Relaxed surfaces of Ge2YOSi6 (R-3m)

Miller indices refer to the conventional cell with roughly a = 3.9 Å, c = 183.0 Å. A slab's termination, or an adsorbate's site, needn't be the most stable one. Unless it was free, the lattice is the bulk crystal's, which may come from another functional.

A (0001) slab (8 Ge, 4 O, 24 Si and 4 Y atoms), relaxed in r2SCAN with the first 32 atoms held:
40
Lattice="3.8575 0 0 -1.9288 3.3407 0 0 0 74.5291" pbc="T T F"
Y 0 2.227 13.673
O 0 0 14.203
O 0 2.227 15.945
Y 0 0 16.476
Ge 1.929 1.114 18.732
Si 0 0 19.679
Si 0 0 22.018
Ge 0 2.227 22.833
Ge 0 2.227 25.286
Si 1.929 1.114 26.107
Si 1.929 1.114 28.46
Si 0 0 29.242
Si 0 0 31.6
Si 0 2.227 32.383
Si 0 2.227 34.74
Si 1.929 1.114 35.523
Si 1.929 1.114 37.88
Si 0 0 38.663
Si 0 0 41.021
Si 0 2.227 41.803
Si 0 2.227 44.161
Si 1.929 1.114 44.943
Si 1.929 1.114 47.301
Si 0 0 48.083
Si 0 0 50.441
Si 0 2.227 51.224
Si 0 2.227 53.582
Si 1.929 1.114 54.364
Si 1.929 1.114 56.717
Ge 0 0 57.538
Ge 0 0 59.991
Si 0 2.227 60.806
O 0 0 7.697
Y 1.929 1.114 8.218
Ge 0 2.227 10.384
Ge 1.929 1.114 11.482
Si 0 2.227 63.145
Ge 1.929 1.114 64.09
Y 0 2.227 66.326
O 0 0 66.847

A (10-11) slab (32 Ge, 16 O, 96 Si and 16 Y atoms), relaxed in r2SCAN with the first 90 atoms held:
160
Lattice="3.8575 0 0 -1.9288 60.9807 0 0 0 31.1725" pbc="T T F"
Si 1.929 18.373 11.912
Si 1.929 11.151 12.044
Y 1.929 5.609 12.145
Si 1.929 8.812 12.086
O 1.929 3.337 12.186
Y 0 55.494 12.347
O 0 57.766 12.306
Si 0 49.952 12.449
Si 0 52.29 12.406
Si 0 40.372 12.624
Si 0 42.729 12.581
Si 0 30.953 12.796
Si 0 33.31 12.753
Si 0 23.891 12.925
Si 0 21.534 12.968
Ge 0 11.985 13.142
Ge 0 14.438 13.097
Y 0 2.827 13.309
O 0 5.099 13.268
Ge 1.929 60.513 13.369
Ge 1.929 53.258 13.502
Si 1.929 45.884 13.637
Si 1.929 43.532 13.68
Si 1.929 36.47 13.809
Si 1.929 34.113 13.852
Si 1.929 24.694 14.024
Si 1.929 27.051 13.981
Si 1.929 15.28 14.196
Si 1.929 17.632 14.153
Ge 1.929 7.906 14.33
Ge 1.929 0.651 14.463
Y 0 58.337 14.523
O 0 56.065 14.564
Ge 0 46.725 14.735
Ge 0 49.178 14.69
Si 0 37.273 14.908
Si 0 39.63 14.865
Si 0 30.211 15.037
Si 0 27.854 15.08
Si 0 20.792 15.209
Si 0 18.435 15.252
Si 0 8.873 15.426
Si 0 11.212 15.384
O 0 3.398 15.526
Y 0 5.67 15.485
O 1.929 57.827 15.646
Si 1.929 52.351 15.746
Y 1.929 55.555 15.688
Si 1.929 50.013 15.789
Si 1.929 42.79 15.921
Si 1.929 40.433 15.964
Si 1.929 31.014 16.136
Si 1.929 33.371 16.093
Si 1.929 21.595 16.308
Si 1.929 23.952 16.265
Ge 1.929 14.499 16.437
Ge 1.929 12.046 16.482
Y 1.929 2.888 16.649
O 1.929 5.16 16.608
Ge 0 60.574 16.71
Ge 0 53.319 16.842
Si 0 43.593 17.02
Si 0 45.945 16.977
Si 0 36.531 17.149
Si 0 34.174 17.192
Si 0 27.112 17.321
Si 0 24.755 17.364
Si 0 15.341 17.536
Si 0 17.693 17.493
Ge 0 7.967 17.67
Ge 0 0.712 17.803
O 1.929 56.126 17.905
Y 1.929 58.398 17.863
Ge 1.929 49.239 18.03
Ge 1.929 46.786 18.075
Si 1.929 37.334 18.248
Si 1.929 39.691 18.205
Si 1.929 27.915 18.42
Si 1.929 30.272 18.377
Si 1.929 20.853 18.549
Si 1.929 18.496 18.592
Si 1.929 11.273 18.724
Y 1.929 5.731 18.825
Si 1.929 8.934 18.767
O 1.929 3.459 18.867
Y 0 55.616 19.028
O 0 57.888 18.986
Si 0 50.074 19.129
Si 0 52.412 19.086
Si 0 42.851 19.261
Ge 1.929 7.24 7.135
Si 0 8.425 7.826
Si 0 18.16 8.493
Y 0 5.523 8.938
O 0 3.346 9.111
Si 0 20.342 9.152
Si 0 10.235 9.271
Si 1.929 23.919 9.348
Si 1.929 30.721 9.319
Ge 1.929 14.189 9.606
Si 1.929 21.586 9.626
Ge 1.929 11.619 9.696
Ge 0 60.344 9.917
Y 1.929 2.761 9.987
O 1.929 5.121 10.027
Si 1.929 32.896 10.008
Si 0 36.472 10.218
Si 0 43.251 10.257
Si 0 34.138 10.502
Si 0 24.492 10.587
Ge 0 8.118 10.785
Si 0 15.081 10.752
Si 0 17.511 10.784
Si 0 45.442 10.876
Ge 0 0.455 11.02
Si 0 26.758 11.053
Ge 1.929 49.237 11.22
Ge 1.929 46.759 11.326
Y 1.929 58.221 11.294
O 1.929 56.052 11.419
Si 1.929 37.043 11.458
Si 1.929 30.223 11.638
Si 1.929 27.843 11.735
Si 1.929 20.719 11.869
Si 1.929 39.31 11.909
Si 0 21.915 19.263
Si 0 40.505 19.303
Si 0 33.382 19.437
Si 0 31.001 19.534
Si 0 24.181 19.714
O 0 5.172 19.753
Ge 0 14.466 19.847
Y 0 3.003 19.879
Ge 0 11.987 19.952
Si 1.929 34.467 20.119
Ge 1.929 60.77 20.152
Si 1.929 15.783 20.296
Si 1.929 43.714 20.388
Si 1.929 46.144 20.421
Ge 1.929 53.106 20.388
Si 1.929 36.732 20.585
Si 1.929 27.087 20.671
Si 1.929 17.973 20.915
Si 1.929 24.753 20.955
O 0 56.104 21.145
Si 0 28.329 21.165
Y 0 58.464 21.185
Ge 1.929 0.881 21.256
Si 0 39.639 21.547
Ge 0 49.606 21.476
Ge 0 47.035 21.567
Si 0 37.305 21.825
Si 0 30.504 21.854
Si 1.929 50.99 21.901
Si 1.929 40.883 22.02
O 1.929 57.879 22.061
Y 1.929 55.702 22.234
Si 1.929 43.064 22.68
Si 1.929 52.799 23.346
Ge 0 53.985 24.037

A (10-14) slab (32 Ge, 16 O, 96 Si and 16 Y atoms), relaxed in r2SCAN with the first 100 atoms held:
160
Lattice="3.8575 0 0 0 61.133 0 0 0 31.986" pbc="T T F"
O 1.929 56.047 11.916
Si 0 8.73 12.023
Si 1.929 23.831 12.037
Si 1.929 21.48 12.208
Si 0 36.44 12.232
Y 0 5.534 12.257
O 0 3.268 12.422
Si 0 34.089 12.404
Ge 1.929 49.178 12.418
Ge 1.929 46.73 12.597
Ge 1.929 14.402 12.726
Ge 1.929 11.955 12.904
Si 0 27.044 12.918
O 0 57.865 12.9
Si 0 24.693 13.09
Si 1.929 39.653 13.114
Y 0 55.599 13.065
Si 1.929 37.302 13.286
Si 0 52.403 13.299
O 1.929 5.086 13.406
Si 0 50.071 13.469
Y 1.929 2.82 13.572
Si 0 17.649 13.605
Si 0 15.302 13.776
Si 1.929 30.257 13.8
Ge 1.929 60.666 13.812
Si 1.929 27.906 13.972
Si 0 42.866 13.996
Si 0 40.514 14.167
Ge 0 7.947 14.314
Ge 1.929 53.429 14.341
Si 1.929 20.862 14.487
Si 1.929 18.51 14.658
Si 0 33.47 14.682
Ge 0 0.71 14.842
Si 0 31.119 14.854
Si 1.929 46.074 14.878
Si 1.929 43.727 15.049
Y 0 58.556 15.082
Si 1.929 11.305 15.185
O 0 56.291 15.248
Si 1.929 8.973 15.355
Si 0 24.075 15.368
Si 0 21.723 15.54
Y 1.929 5.778 15.589
Si 1.929 36.683 15.564
Si 1.929 34.332 15.736
Ge 0 49.421 15.75
O 1.929 3.511 15.754
Ge 0 46.974 15.929
Ge 0 14.646 16.057
Ge 0 12.199 16.236
O 1.929 58.108 16.232
Si 1.929 27.288 16.25
Si 1.929 24.936 16.422
Si 0 39.896 16.446
Y 1.929 55.842 16.397
Si 0 37.545 16.617
Si 1.929 52.647 16.631
O 0 5.329 16.738
Si 1.929 50.314 16.801
Y 0 3.063 16.904
Si 1.929 17.892 16.937
Si 1.929 15.546 17.108
Si 0 30.501 17.132
Ge 0 60.91 17.144
Si 0 28.149 17.304
Si 1.929 43.11 17.328
Si 1.929 40.758 17.499
Ge 1.929 8.19 17.645
Ge 0 53.673 17.672
Si 0 21.105 17.819
Si 0 18.754 17.99
Si 1.929 33.714 18.014
Ge 1.929 0.954 18.174
Si 1.929 31.362 18.186
Si 0 46.317 18.21
Si 0 43.971 18.381
Y 1.929 58.8 18.414
Si 0 11.549 18.517
O 1.929 56.534 18.58
Si 0 9.216 18.687
Si 1.929 24.318 18.7
Y 0 6.021 18.921
Si 1.929 21.967 18.872
Si 0 36.927 18.896
O 0 3.755 19.086
Si 0 34.575 19.068
Ge 1.929 49.664 19.082
Ge 1.929 47.217 19.26
Ge 1.929 14.889 19.389
Ge 1.929 12.442 19.568
Si 0 27.531 19.582
O 0 58.352 19.564
Y 0 56.086 19.729
Si 0 25.18 19.754
Si 1.929 40.14 19.778
Si 1.929 37.788 19.949
Si 0 52.89 19.963
O 1.929 5.573 20.07
Ge 0 6.871 7.157
Si 1.929 8.094 7.776
Si 1.929 17.817 7.902
Si 1.929 20.027 8.464
Si 0 23.601 8.499
Si 0 21.284 8.89
Y 1.929 5.264 9.061
Si 1.929 9.962 9.144
Ge 0 13.896 9.238
O 1.929 3.101 9.356
Ge 0 11.359 9.512
Si 1.929 24.271 9.666
Si 1.929 26.536 10.11
O 0 4.925 10.169
Si 1.929 17.255 10.214
Si 0 30.044 10.201
Y 0 2.564 10.26
Si 1.929 14.841 10.334
Ge 0 60.297 10.364
Si 0 27.726 10.627
Ge 1.929 7.953 10.773
Si 0 20.528 11.181
Si 0 18.142 11.299
Ge 1.929 0.305 11.412
Si 1.929 30.666 11.42
Si 0 43.184 11.623
Si 1.929 32.929 11.838
Y 1.929 58.22 11.813
Si 0 11.049 11.892
Si 0 45.405 12.133
Si 0 16.215 19.853
Si 1.929 28.691 20.148
Si 0 50.571 20.094
Y 1.929 3.4 20.173
Si 0 18.435 20.363
Ge 1.929 0.182 20.574
Si 1.929 30.954 20.566
Si 0 43.477 20.687
Si 0 41.092 20.805
Ge 1.929 53.667 21.213
Si 0 33.893 21.359
Ge 0 1.323 21.622
Si 1.929 46.779 21.652
Y 0 59.055 21.726
Si 0 31.576 21.785
Si 1.929 44.365 21.772
O 0 56.695 21.817
Si 1.929 35.083 21.876
Si 1.929 37.349 22.32
Ge 0 50.261 22.474
O 1.929 58.519 22.63
Ge 0 47.724 22.748
Si 1.929 51.657 22.842
Y 1.929 56.356 22.925
Si 0 40.336 23.096
Si 0 38.019 23.487
Si 1.929 41.593 23.522
Si 1.929 43.802 24.084
Si 1.929 53.526 24.21
Ge 0 54.749 24.829
